Relaxed structures from a DFT study of an adatom of Te on free-standing monolayer GaTe

They can include metastable forms and reference structures, such as a clean host or a free molecule. Learned potentials proposed many of the starting structures, and made any amorphous part.

A slab (Ga72Te73, charge -1, net moment 1 μB), relaxed in HSE06:
145
Lattice="24.5458 0 0 -12.2729 21.2573 0 0 0 21" pbc="T T F"
Te -0.01 2.373 6.804
Te 4.102 2.372 6.805
Te 8.173 2.357 6.835
Te 12.28 2.358 6.826
Te 16.357 2.359 6.826
Te 20.464 2.357 6.835
Te -2.046 5.906 6.846
Te 2.046 5.904 6.839
Te 6.138 5.906 6.847
Te 10.228 5.913 6.826
Te 14.319 5.905 6.843
Te 18.409 5.913 6.826
Te -4.097 9.444 6.827
Te 0.007 9.443 6.831
Te 4.085 9.444 6.831
Te 8.189 9.444 6.827
Te 12.266 9.443 6.826
Te 16.371 9.443 6.826
Te -6.136 12.989 6.847
Te -2.046 12.998 6.831
Te 2.046 12.991 6.847
Te 6.137 12.999 6.831
Te 10.228 12.989 6.847
Te 14.319 13.001 6.835
Te -8.178 16.519 6.804
Te -4.092 16.534 6.84
Te -0.007 16.53 6.831
Te 4.098 16.53 6.831
Te 8.184 16.534 6.84
Te 12.27 16.519 6.805
Te -6.122 20.08 6.805
Te -2.044 20.077 6.847
Te 2.046 20.084 6.827
Te 6.135 20.077 6.847
Te 10.213 20.08 6.804
Te -10.226 20.077 6.91
Ga 4.136 0.026 8.07
Ga 8.178 -0.001 8.091
Ga 12.279 0.004 8.088
Ga 16.358 0.004 8.087
Ga 20.46 -0.001 8.091
Ga 24.502 0.026 8.067
Ga -2.042 3.54 8.09
Ga 2.046 3.528 8.089
Ga 6.133 3.54 8.091
Ga 10.229 3.544 8.083
Ga 14.319 3.538 8.086
Ga 18.408 3.544 8.082
Ga 0.004 7.087 8.09
Ga 4.087 7.087 8.091
Ga 8.189 7.089 8.088
Ga 12.269 7.088 8.086
Ga 16.368 7.088 8.085
Ga 20.448 7.089 8.087
Ga -2.047 10.628 8.084
Ga 2.046 10.623 8.089
Ga 6.138 10.628 8.085
Ga 10.228 10.621 8.088
Ga 14.319 10.627 8.083
Ga 18.409 10.621 8.087
Ga -8.182 14.176 8.091
Ga -4.088 14.174 8.091
Ga -0.004 14.174 8.09
Ga 4.096 14.174 8.09
Ga 8.18 14.174 8.091
Ga 12.274 14.176 8.091
Ga -6.149 17.722 8.089
Ga -2.046 17.711 8.091
Ga 2.046 17.716 8.085
Ga 6.138 17.711 8.091
Ga 10.241 17.722 8.089
Ga 14.319 17.664 8.069
Ga 12.28 0.003 10.541
Ga 16.358 0.004 10.541
Ga 4.222 0.075 10.525
Ga 24.416 0.076 10.522
Ga -2.036 3.538 10.546
Ga 6.126 3.537 10.547
Ga 10.227 3.543 10.545
Ga 14.319 3.538 10.539
Ga 18.41 3.543 10.545
Ga 0.004 7.087 10.543
Ga 4.087 7.087 10.543
Ga 8.188 7.089 10.541
Ga 12.269 7.088 10.539
Ga 16.368 7.088 10.539
Ga 20.449 7.09 10.54
Ga -2.046 10.629 10.548
Ga 2.046 10.623 10.543
Ga 6.137 10.629 10.548
Ga 10.228 10.621 10.541
Ga 14.319 10.629 10.545
Ga 18.41 10.621 10.54
Ga -8.181 14.183 10.546
Ga -4.088 14.174 10.543
Ga -0.004 14.174 10.543
Ga 4.096 14.174 10.543
Ga 8.179 14.175 10.544
Ga 12.273 14.183 10.547
Ga 14.319 17.564 10.523
Ga -2.046 17.71 10.543
Ga 2.046 17.715 10.548
Ga 6.138 17.71 10.544
Ga -4.1 21.251 10.547
Ga 8.192 21.251 10.547
Ga 2.046 3.526 10.56
Ga -6.151 17.723 10.56
Ga 10.243 17.724 10.56
Te -10.227 20.076 11.541
Te -0.015 2.371 11.843
Te 4.105 2.37 11.844
Te 8.173 2.357 11.794
Te 12.281 2.359 11.799
Te 16.356 2.359 11.799
Te 20.464 2.357 11.793
Te -2.048 5.907 11.783
Te 2.046 5.91 11.799
Te 6.14 5.907 11.783
Te 10.229 5.913 11.799
Te 14.319 5.905 11.78
Te 18.408 5.913 11.799
Te -4.098 9.444 11.801
Te 0.007 9.443 11.801
Te 4.084 9.443 11.801
Te 8.189 9.443 11.801
Te 12.267 9.442 11.799
Te 16.371 9.442 11.799
Te -6.135 12.986 11.783
Te -2.046 12.999 11.801
Te 2.046 12.99 11.784
Te 6.138 12.999 11.801
Te 10.227 12.987 11.783
Te 14.319 13.001 11.794
Te -8.182 16.517 11.844
Te -4.087 16.531 11.799
Te -0.008 16.53 11.801
Te 4.099 16.53 11.801
Te 8.179 16.532 11.799
Te 12.274 16.518 11.844
Te -6.122 20.084 11.844
Te -2.041 20.078 11.783
Te 2.046 20.085 11.801
Te 6.133 20.078 11.783
Te 10.214 20.086 11.844
Te -10.251 20.064 14.196

A slab (Ga72Te73, charge -1, net moment 1 μB), relaxed in HSE06:
145
Lattice="24.5458 0 0 -12.2729 21.2573 0 0 0 21" pbc="T T F"
Te 4.079 2.383 6.736
Te 12.272 2.362 6.748
Te 10.225 5.907 6.747
Te 14.321 5.908 6.747
Te 12.273 9.454 6.747
Te -6.127 20.06 6.736
Te 0.002 2.328 6.828
Te 8.174 2.359 6.756
Te 16.369 2.362 6.751
Te 20.465 2.367 6.756
Te -2.039 5.897 6.772
Te 2.039 5.896 6.776
Te 6.134 5.908 6.757
Te 18.414 5.907 6.755
Te 0 9.448 6.768
Te 4.089 9.45 6.762
Te -4.088 9.451 6.763
Te 8.18 9.455 6.751
Te 16.367 9.454 6.753
Te -6.141 13.003 6.77
Te -2.047 12.994 6.768
Te 2.046 12.994 6.766
Te 6.141 13.002 6.766
Te 10.224 13.002 6.75
Te 14.324 13.002 6.756
Te -4.103 16.537 6.775
Te -0.001 16.535 6.763
Te 4.1 16.536 6.767
Te -8.211 16.556 6.824
Te 8.214 16.556 6.822
Te 12.273 16.558 6.814
Te -10.237 20.075 6.843
Te -2.046 20.077 6.758
Te 2.049 20.076 6.754
Te 6.141 20.071 6.75
Te 10.246 20.071 6.819
Ga 4.124 0.023 8.035
Ga 12.274 -0.001 8.003
Ga 20.45 0.005 8.03
Ga 2.052 3.533 8.043
Ga 6.12 3.539 8.005
Ga 10.222 3.542 7.998
Ga 14.32 3.543 7.997
Ga 18.419 3.54 8.004
Ga 22.501 3.536 8.04
Ga -4.087 7.084 8.012
Ga 0 7.085 8.025
Ga 4.088 7.084 8.013
Ga 8.18 7.091 8.001
Ga 12.272 7.09 7.995
Ga 16.367 7.09 8.001
Ga -6.137 10.636 8.01
Ga -2.045 10.632 8.017
Ga 2.045 10.631 8.016
Ga 6.138 10.635 8.008
Ga 10.228 10.642 7.998
Ga 14.318 10.641 8
Ga -4.094 14.176 8.023
Ga 0 14.175 8.016
Ga 4.094 14.176 8.018
Ga 8.19 14.176 8.029
Ga 12.272 14.174 8.027
Ga 16.357 14.18 8.036
Ga -6.144 17.729 8.041
Ga -2.051 17.717 8.013
Ga 2.05 17.717 8.01
Ga 6.142 17.724 8.031
Ga -4.105 21.249 8.005
Ga 4.102 21.254 8.002
Ga 10.253 17.733 8.119
Ga 14.298 17.729 8.125
Ga 12.272 21.236 8.134
Ga 10.222 3.542 10.45
Ga 14.321 3.543 10.449
Ga 12.272 7.09 10.447
Ga 12.274 -0.002 10.455
Ga 2.052 3.526 10.497
Ga 6.115 3.53 10.459
Ga 18.424 3.535 10.457
Ga 22.502 3.534 10.493
Ga -4.088 7.085 10.465
Ga 0.001 7.082 10.477
Ga 4.089 7.083 10.466
Ga 8.179 7.091 10.453
Ga 16.368 7.09 10.453
Ga -6.137 10.635 10.463
Ga -2.045 10.631 10.469
Ga 2.046 10.63 10.468
Ga 6.138 10.633 10.461
Ga 10.229 10.644 10.45
Ga 14.317 10.645 10.452
Ga -8.188 14.181 10.488
Ga -4.095 14.177 10.475
Ga 0 14.175 10.469
Ga 4.094 14.176 10.471
Ga 8.19 14.174 10.481
Ga 12.271 14.243 10.477
Ga -6.149 17.732 10.495
Ga -2.051 17.718 10.466
Ga 2.048 17.717 10.463
Ga 6.141 17.727 10.483
Ga -8.242 21.225 10.501
Ga -4.114 21.249 10.459
Ga 8.248 21.221 10.48
Ga 4.106 21.253 10.455
Ga 10.263 17.739 10.585
Ga 14.278 17.711 10.591
Ga 12.251 21.226 10.601
Te 4.102 2.365 11.742
Te 8.18 2.363 11.698
Te 12.273 2.366 11.698
Te 16.364 2.364 11.699
Te 20.447 2.355 11.718
Te -2.05 5.912 11.726
Te 2.049 5.909 11.724
Te 6.142 5.905 11.703
Te 10.228 5.907 11.697
Te 14.318 5.907 11.696
Te 18.407 5.904 11.704
Te -4.093 9.449 11.713
Te 4.094 9.449 11.712
Te 12.273 9.45 11.695
Te 16.36 9.449 11.703
Te 0.001 9.452 11.72
Te 8.187 9.451 11.702
Te -6.135 12.986 11.724
Te -2.044 12.993 11.719
Te 2.045 12.993 11.717
Te 6.135 12.988 11.719
Te 10.236 12.987 11.712
Te 14.308 12.988 11.712
Te -4.088 16.537 11.723
Te 0 16.539 11.713
Te 4.086 16.537 11.72
Te 8.168 16.528 11.74
Te -6.13 20.088 11.741
Te -2.045 20.085 11.704
Te 2.05 20.083 11.705
Te 6.139 20.09 11.716
Te -0.002 2.382 11.765
Te -8.169 16.525 11.761
Te 12.262 16.51 11.873
Te -10.298 20.034 11.94
Te 10.204 20.079 11.883
Te 12.804 19.2 14.264

A slab (Ga72Te73, charge -2), relaxed in HSE06:
145
Lattice="24.5458 0 0 -12.2729 21.2573 0 0 0 21" pbc="T T F"
Te 0.016 2.433 6.599
Te 10.174 20.027 6.599
Te 8.153 2.364 6.75
Te 12.253 2.361 6.731
Te 16.353 2.362 6.704
Te 20.463 2.357 6.696
Te -2.053 5.923 6.71
Te 2.058 5.892 6.748
Te 10.213 5.905 6.742
Te 14.305 5.912 6.72
Te 18.404 5.914 6.703
Te 4.091 9.446 6.748
Te -4.101 9.469 6.719
Te -0.001 9.455 6.731
Te 12.265 9.46 6.742
Te 16.354 9.465 6.731
Te -6.144 13.019 6.742
Te -2.061 13.009 6.75
Te 2.038 12.995 6.744
Te 6.137 12.991 6.748
Te 4.084 16.531 6.731
Te 8.199 16.529 6.748
Te -2.074 20.068 6.741
Te 2.022 20.074 6.719
Te 6.116 20.074 6.71
Te 6.121 5.883 6.766
Te 8.177 9.45 6.754
Te 10.238 13.015 6.765
Te 14.303 13.014 6.75
Te -0.023 16.538 6.75
Te -4.145 16.564 6.836
Te 4.077 2.273 6.896
Te -8.211 16.592 6.889
Te 12.343 16.589 6.896
Te -10.254 20.092 6.865
Te -6.202 20.072 6.889
Ga -2.002 3.528 7.929
Ga 18.421 3.536 7.941
Ga 8.216 21.227 7.929
Ga 8.166 0.004 8.032
Ga 24.381 0.095 8.049
Ga 1.996 3.516 8.015
Ga 6.119 3.523 8.05
Ga 10.201 3.534 7.989
Ga 14.312 3.541 7.962
Ga -4.092 7.097 7.958
Ga 0.001 7.078 7.971
Ga 4.08 7.081 8.007
Ga 8.165 7.079 7.998
Ga 12.262 7.092 7.98
Ga 16.362 7.092 7.962
Ga -2.052 10.635 7.979
Ga 2.041 10.629 7.989
Ga 6.129 10.633 7.999
Ga 10.225 10.647 7.998
Ga -6.142 10.655 7.978
Ga 14.313 10.656 7.989
Ga -4.107 14.181 8.027
Ga -0.009 14.177 7.998
Ga 4.088 14.175 7.989
Ga 8.18 14.184 8.007
Ga 12.281 14.197 8.05
Ga 16.352 14.184 8.032
Ga -2.062 17.724 8.026
Ga 2.037 17.717 7.979
Ga 6.144 17.718 7.971
Ga 10.226 17.771 8.015
Ga -0.025 21.249 7.978
Ga 4.08 21.252 7.958
Ga -6.17 17.733 8.176
Ga -10.206 17.822 8.248
Ga -8.264 21.184 8.248
Ga -1.979 3.489 10.388
Ga 10.203 3.531 10.443
Ga 14.319 3.539 10.414
Ga 18.428 3.532 10.392
Ga -4.082 7.085 10.409
Ga -0.002 7.072 10.424
Ga 12.265 7.09 10.432
Ga 16.367 7.087 10.414
Ga -6.136 10.647 10.43
Ga -2.048 10.626 10.433
Ga 2.04 10.626 10.442
Ga 14.317 10.655 10.443
Ga 4.09 14.178 10.442
Ga 2.047 17.718 10.433
Ga 6.147 17.723 10.424
Ga -0.016 21.248 10.43
Ga 8.262 21.227 10.388
Ga 4.096 21.25 10.409
Ga 1.99 3.5 10.475
Ga 6.121 3.521 10.5
Ga 4.077 7.076 10.459
Ga 8.167 7.081 10.452
Ga 6.129 10.633 10.451
Ga 10.224 10.644 10.452
Ga -8.189 14.25 10.478
Ga -4.102 14.169 10.479
Ga -0.006 14.175 10.45
Ga 8.184 14.188 10.459
Ga 12.284 14.195 10.5
Ga -2.049 17.725 10.479
Ga 10.237 17.784 10.475
Ga -11.94 21.066 10.497
Ga -4.163 21.225 10.478
Ga -6.162 17.729 10.642
Ga -10.155 17.81 10.738
Ga -8.229 21.147 10.738
Te 16.373 2.364 11.648
Te 20.471 2.353 11.614
Te -2.055 5.882 11.637
Te 18.412 5.896 11.648
Te 6.152 20.095 11.637
Te -0.023 2.327 11.706
Te 8.192 2.359 11.721
Te 12.277 2.363 11.668
Te 2.03 5.903 11.691
Te 6.131 5.914 11.716
Te 10.228 5.904 11.684
Te 14.32 5.904 11.663
Te -4.096 9.441 11.67
Te -0.007 9.439 11.677
Te 8.179 9.45 11.693
Te 12.273 9.448 11.684
Te 16.365 9.443 11.668
Te 4.084 9.452 11.697
Te -6.146 12.975 11.703
Te -2.039 12.975 11.698
Te 2.045 12.991 11.689
Te 6.129 12.995 11.697
Te 10.216 12.99 11.716
Te 14.326 12.983 11.721
Te 0.017 16.535 11.698
Te 4.095 16.544 11.677
Te 8.176 16.548 11.69
Te -2.037 20.092 11.704
Te 2.048 20.084 11.67
Te 10.247 20.114 11.706
Te 4.068 2.387 11.754
Te -4.047 16.508 11.755
Te 12.24 16.541 11.754
Te -8.133 16.467 11.932
Te -6.054 20.067 11.932
Te -9.997 19.943 12.38
Te -8.354 18.992 14.401

A slab (Ga72Te73, charge -2), relaxed in HSE06:
145
Lattice="24.5458 0 0 -12.2729 21.2573 0 0 0 21" pbc="T T F"
Te 4.078 2.436 6.596
Te -6.077 20.025 6.595
Te 8.176 2.357 6.696
Te 12.287 2.363 6.7
Te 16.388 2.362 6.726
Te 20.487 2.365 6.746
Te 2.037 5.893 6.747
Te 6.149 5.925 6.708
Te 10.237 5.914 6.7
Te 14.335 5.913 6.716
Te 18.427 5.907 6.738
Te 0.004 9.447 6.745
Te 4.096 9.456 6.729
Te 8.196 9.471 6.717
Te 12.286 9.466 6.728
Te 16.375 9.462 6.74
Te -2.042 12.992 6.745
Te 2.057 12.995 6.741
Te 6.157 13.01 6.747
Te 10.24 13.021 6.74
Te 14.337 13.016 6.749
Te -4.105 16.529 6.748
Te 0.01 16.531 6.728
Te 4.118 16.538 6.747
Te -2.022 20.074 6.708
Te 2.073 20.074 6.715
Te 6.169 20.069 6.737
Te -2.026 5.884 6.762
Te -4.082 9.452 6.751
Te -6.144 13.016 6.763
Te 8.24 16.565 6.834
Te 0.018 2.275 6.894
Te -8.248 16.59 6.895
Te 12.307 16.594 6.889
Te -10.191 20.094 6.871
Te 10.297 20.074 6.885
Ga 6.096 3.53 7.927
Ga 10.22 3.537 7.938
Ga -4.122 21.227 7.927
Ga 20.475 0.005 8.029
Ga 4.269 0.1 8.05
Ga -2.024 3.524 8.047
Ga 2.1 3.517 8.015
Ga 14.328 3.542 7.957
Ga 18.439 3.535 7.985
Ga -4.07 7.08 7.995
Ga 0.015 7.082 8.004
Ga 4.094 7.079 7.969
Ga 8.188 7.099 7.956
Ga 12.278 7.093 7.959
Ga 16.378 7.093 7.976
Ga -6.13 10.648 7.996
Ga -2.034 10.634 7.996
Ga 2.054 10.63 7.986
Ga 6.147 10.636 7.977
Ga 10.237 10.656 7.976
Ga 14.327 10.656 7.987
Ga -8.186 14.197 8.049
Ga -4.085 14.183 8.005
Ga 0.007 14.176 7.986
Ga 4.105 14.177 7.994
Ga 8.203 14.182 8.025
Ga 12.289 14.186 8.034
Ga -2.049 17.718 7.969
Ga 2.058 17.717 7.975
Ga 6.157 17.725 8.023
Ga -6.131 17.771 8.015
Ga 4.121 21.25 7.973
Ga 0.015 21.253 7.955
Ga 10.265 17.736 8.173
Ga -12.187 21.186 8.245
Ga -10.244 17.822 8.25
Ga 6.074 3.49 10.386
Ga 10.213 3.533 10.388
Ga 14.322 3.54 10.41
Ga 18.437 3.532 10.438
Ga -4.072 7.082 10.448
Ga 4.098 7.073 10.422
Ga 8.178 7.087 10.407
Ga 12.273 7.088 10.411
Ga 16.375 7.091 10.428
Ga -6.129 10.644 10.449
Ga -2.034 10.634 10.448
Ga 2.055 10.627 10.439
Ga 6.143 10.627 10.43
Ga 10.231 10.647 10.428
Ga 14.323 10.655 10.44
Ga 0.005 14.178 10.439
Ga 4.101 14.175 10.447
Ga -2.052 17.724 10.422
Ga 2.048 17.719 10.429
Ga -4.168 21.228 10.386
Ga 4.111 21.248 10.426
Ga 0 21.251 10.406
Ga -2.028 3.522 10.497
Ga 2.105 3.501 10.474
Ga 0.017 7.077 10.456
Ga -8.188 14.195 10.499
Ga -4.089 14.187 10.457
Ga 8.197 14.17 10.477
Ga 12.284 14.253 10.481
Ga 6.143 17.726 10.476
Ga -6.143 17.784 10.475
Ga -8.501 21.07 10.5
Ga 8.258 21.225 10.476
Ga 10.256 17.73 10.639
Ga 14.249 17.809 10.739
Ga 12.32 21.148 10.734
Te 8.171 2.354 11.611
Te 12.269 2.365 11.645
Te 6.15 5.884 11.634
Te 10.229 5.897 11.646
Te -2.056 20.097 11.633
Te 4.119 2.331 11.709
Te 16.363 2.364 11.663
Te 20.448 2.36 11.718
Te -2.037 5.915 11.713
Te 2.065 5.905 11.688
Te 14.32 5.904 11.659
Te 18.413 5.905 11.679
Te -4.084 9.45 11.689
Te 4.102 9.44 11.674
Te 8.191 9.443 11.669
Te 12.276 9.443 11.666
Te 16.367 9.448 11.681
Te 0.011 9.452 11.694
Te -6.121 12.99 11.715
Te -2.033 12.995 11.695
Te 2.05 12.992 11.685
Te 6.133 12.976 11.696
Te 10.24 12.976 11.702
Te 14.315 12.983 11.72
Te -4.08 16.547 11.688
Te 0 16.545 11.674
Te 4.078 16.536 11.694
Te -6.147 20.113 11.71
Te 2.048 20.085 11.667
Te 6.132 20.093 11.7
Te 0.026 2.388 11.751
Te -8.145 16.541 11.754
Te 8.142 16.51 11.753
Te 12.226 16.471 11.935
Te 10.15 20.068 11.932
Te -10.452 19.948 12.373
Te 12.458 19.004 14.405

A slab (Ga72Te73, charge -1, net moment 1 μB), relaxed in HSE06:
145
Lattice="24.5458 0 0 -12.2729 21.2573 0 0 0 21" pbc="T T F"
Te 0.016 2.38 6.736
Te 10.22 20.054 6.736
Te 4.092 2.324 6.829
Te 8.174 2.361 6.763
Te 12.271 2.358 6.753
Te 16.368 2.358 6.75
Te 20.467 2.355 6.759
Te -2.04 5.903 6.76
Te 2.055 5.891 6.778
Te 6.134 5.892 6.775
Te 10.226 5.902 6.758
Te 14.319 5.904 6.751
Te 18.415 5.903 6.751
Te 0.005 9.445 6.765
Te 4.095 9.443 6.77
Te 8.184 9.446 6.767
Te 12.274 9.45 6.759
Te -4.087 9.45 6.756
Te 16.366 9.451 6.754
Te -6.129 12.997 6.757
Te -2.047 12.997 6.77
Te 2.048 12.989 6.768
Te 6.142 12.989 6.77
Te 10.237 12.999 6.775
Te 14.315 12.998 6.763
Te -0.006 16.532 6.769
Te 4.096 16.53 6.765
Te 8.198 16.531 6.779
Te -8.179 16.553 6.822
Te -4.12 16.55 6.827
Te 12.305 16.551 6.829
Te -10.216 20.07 6.848
Te -6.152 20.064 6.822
Te -2.048 20.066 6.757
Te 2.045 20.071 6.755
Te 6.14 20.072 6.76
Ga 8.187 -0.002 8.034
Ga 24.513 0.019 8.037
Ga -2.025 3.533 8.007
Ga 2.041 3.528 8.044
Ga 6.138 3.531 8.043
Ga 10.221 3.535 8.008
Ga 14.32 3.539 7.999
Ga 18.418 3.538 8
Ga -4.085 7.087 8.005
Ga 0.006 7.079 8.015
Ga 4.094 7.08 8.027
Ga 8.181 7.08 8.015
Ga 12.273 7.085 8.005
Ga 16.368 7.087 8
Ga -6.133 10.638 8.005
Ga -2.044 10.63 8.012
Ga 2.049 10.626 8.018
Ga 6.139 10.627 8.02
Ga 10.232 10.632 8.015
Ga 14.322 10.637 8.008
Ga -8.178 14.168 8.034
Ga -4.096 14.171 8.035
Ga 0 14.171 8.021
Ga 4.095 14.17 8.018
Ga 8.188 14.172 8.027
Ga 12.283 14.176 8.043
Ga -2.048 17.718 8.035
Ga 2.045 17.712 8.012
Ga 6.145 17.712 8.015
Ga 10.238 17.725 8.044
Ga -0.007 21.25 8.005
Ga 8.2 21.244 8.007
Ga 4.093 21.252 8.005
Ga -10.204 17.723 8.134
Ga -6.158 17.727 8.124
Ga -8.178 21.233 8.134
Ga -2.022 3.526 10.461
Ga 2.041 3.521 10.499
Ga 6.136 3.53 10.496
Ga 10.218 3.532 10.46
Ga 14.32 3.539 10.452
Ga 18.418 3.537 10.452
Ga -4.084 7.086 10.457
Ga 0.005 7.078 10.468
Ga 4.093 7.078 10.479
Ga 8.182 7.081 10.468
Ga 12.273 7.085 10.457
Ga 16.368 7.086 10.452
Ga -6.134 10.64 10.458
Ga -2.043 10.628 10.465
Ga 2.048 10.625 10.47
Ga 6.139 10.627 10.472
Ga 10.232 10.63 10.468
Ga 14.323 10.642 10.46
Ga -8.177 14.238 10.484
Ga -4.096 14.169 10.487
Ga 0 14.171 10.473
Ga 4.095 14.17 10.47
Ga 8.19 14.173 10.48
Ga 12.283 14.178 10.496
Ga -2.046 17.72 10.487
Ga 2.047 17.713 10.465
Ga 6.145 17.714 10.468
Ga 10.244 17.729 10.499
Ga -12.211 21.221 10.505
Ga -4.146 21.219 10.484
Ga -0.009 21.249 10.457
Ga 8.208 21.245 10.461
Ga 4.094 21.251 10.457
Ga -10.182 17.705 10.6
Ga -6.168 17.733 10.591
Ga -8.151 21.222 10.6
Te -0.009 2.361 11.744
Te 8.194 2.352 11.721
Te 12.277 2.36 11.702
Te 16.368 2.361 11.701
Te 20.46 2.359 11.7
Te -2.048 5.9 11.706
Te 2.045 5.904 11.726
Te 6.144 5.908 11.729
Te 10.233 5.9 11.708
Te 14.323 5.902 11.7
Te 18.412 5.902 11.701
Te -4.092 9.446 11.707
Te 0.001 9.444 11.715
Te 4.094 9.447 11.722
Te 8.187 9.444 11.717
Te 12.28 9.445 11.708
Te 16.368 9.445 11.702
Te -6.141 12.982 11.72
Te -2.039 12.983 11.723
Te 2.049 12.988 11.719
Te 6.138 12.988 11.722
Te 10.229 12.982 11.729
Te 14.332 12.985 11.722
Te -4.072 16.522 11.746
Te 0.01 16.532 11.723
Te 4.095 16.534 11.715
Te 8.182 16.534 11.727
Te -2.041 20.085 11.72
Te 2.046 20.078 11.707
Te 6.139 20.08 11.706
Te 10.224 20.084 11.745
Te 4.095 2.377 11.767
Te 12.262 16.522 11.767
Te -8.166 16.505 11.882
Te -10.147 20.03 11.942
Te -6.104 20.076 11.882
Te -8.703 19.196 14.264

A slab (Ga72Te73, charge +2), relaxed in rev-vdW-DF2:
145
Lattice="24.6431 0 0 -12.3216 21.3416 0 0 0 21" pbc="T T F"
Te 10.163 20.095 7.028
Te 4.17 2.407 7.136
Te 0.018 2.419 7.155
Te 8.259 2.372 7.187
Te 12.345 2.372 7.215
Te 16.436 2.374 7.222
Te 10.288 5.94 7.207
Te 14.387 5.936 7.234
Te 2.061 5.971 7.2
Te 6.184 5.966 7.187
Te -0.011 9.49 7.248
Te 4.107 9.498 7.223
Te 8.227 9.505 7.215
Te 12.334 9.492 7.234
Te 2.04 13.036 7.232
Te 6.153 13.037 7.22
Te 10.274 13.047 7.222
Te -4.109 16.587 7.248
Te -0.012 16.59 7.232
Te 4.085 16.586 7.212
Te 8.185 16.568 7.195
Te -10.217 20.146 7.158
Te -6.12 20.141 7.2
Te -2.042 20.149 7.223
Te 6.119 20.146 7.195
Te 2.046 20.152 7.22
Te 20.539 2.386 7.288
Te -2.061 5.928 7.33
Te 18.482 5.938 7.257
Te -4.109 9.485 7.267
Te 16.435 9.489 7.261
Te -6.162 13.04 7.267
Te -2.065 13.035 7.26
Te 14.383 13.037 7.257
Te -8.218 16.592 7.327
Te 12.336 16.594 7.285
Ga 12.237 21.292 8.175
Ga 4.164 0.043 8.395
Ga 2.119 3.584 8.394
Ga 6.231 3.598 8.443
Ga 10.219 17.78 8.442
Ga 8.186 21.299 8.442
Ga 8.246 0.015 8.492
Ga 12.328 0.006 8.505
Ga 16.406 0.004 8.502
Ga -2.011 3.528 8.502
Ga 10.301 3.573 8.487
Ga 14.381 3.565 8.509
Ga 18.445 3.575 8.533
Ga 0.025 7.138 8.532
Ga 4.137 7.134 8.492
Ga 8.245 7.134 8.487
Ga 12.33 7.119 8.51
Ga 16.419 7.119 8.538
Ga -2.059 10.673 8.549
Ga 2.056 10.675 8.519
Ga 6.169 10.673 8.505
Ga 10.278 10.672 8.509
Ga 14.375 10.661 8.538
Ga -4.108 14.222 8.549
Ga -0.003 14.226 8.525
Ga 4.099 14.22 8.505
Ga 8.206 14.206 8.502
Ga 12.319 14.188 8.533
Ga -10.271 17.833 8.503
Ga -6.129 17.793 8.531
Ga -2.049 17.784 8.519
Ga 2.043 17.781 8.505
Ga 6.135 17.77 8.479
Ga 20.5 7.135 8.565
Ga 18.478 10.668 8.553
Ga 16.429 14.188 8.565
Ga 12.076 21.2 10.6
Ga 4.302 0.139 10.853
Ga 6.265 3.617 10.899
Ga 10.303 3.574 10.945
Ga 2.27 3.655 10.852
Ga 8.246 7.136 10.944
Ga 6.13 17.767 10.937
Ga 10.207 17.761 10.903
Ga 8.163 21.3 10.903
Ga 8.256 0.02 10.953
Ga 12.328 0.007 10.963
Ga 16.403 0.002 10.959
Ga 14.369 3.564 10.968
Ga 18.407 3.578 10.989
Ga 22.38 3.646 10.995
Ga 0.017 7.127 10.986
Ga 4.146 7.14 10.952
Ga 12.326 7.117 10.968
Ga 16.41 7.119 10.996
Ga 20.483 7.146 11.022
Ga -2.056 10.671 11.007
Ga 2.057 10.673 10.977
Ga 6.169 10.672 10.963
Ga 10.27 10.662 10.968
Ga 14.37 10.653 10.996
Ga 18.476 10.668 11.013
Ga -4.108 14.225 11.007
Ga -0.001 14.227 10.982
Ga 4.099 14.22 10.963
Ga 8.203 14.205 10.959
Ga 12.302 14.153 10.989
Ga 16.43 14.168 11.022
Ga 14.347 17.554 10.995
Ga -6.141 17.793 10.986
Ga -2.05 17.787 10.977
Ga 2.043 17.781 10.963
Te 0.09 2.279 11.88
Te -10.303 20.28 11.879
Te 20.47 2.32 12.242
Te 4.209 2.431 12.204
Te 8.246 2.39 12.225
Te 12.324 2.374 12.247
Te 2.083 5.92 12.243
Te 6.193 5.946 12.225
Te 10.273 5.931 12.241
Te 8.218 9.486 12.247
Te 6.153 13.04 12.248
Te 4.098 16.594 12.242
Te 8.194 16.594 12.222
Te 12.243 16.568 12.244
Te 6.146 20.141 12.223
Te 10.242 20.141 12.196
Te -6.152 20.185 12.244
Te 2.048 20.15 12.249
Te 16.4 2.358 12.272
Te 14.365 5.924 12.265
Te 18.46 5.924 12.298
Te -2.058 5.95 12.282
Te -4.11 9.498 12.309
Te 0.01 9.48 12.279
Te 4.116 9.486 12.251
Te 12.313 9.478 12.265
Te 16.423 9.482 12.288
Te -6.152 13.034 12.309
Te -2.049 13.045 12.281
Te 2.054 13.039 12.26
Te 10.242 13.024 12.271
Te 14.36 13.025 12.298
Te -8.197 16.585 12.284
Te -4.107 16.61 12.278
Te -0.003 16.6 12.26
Te -2.048 20.163 12.251
Te 1.098 0.628 13.972
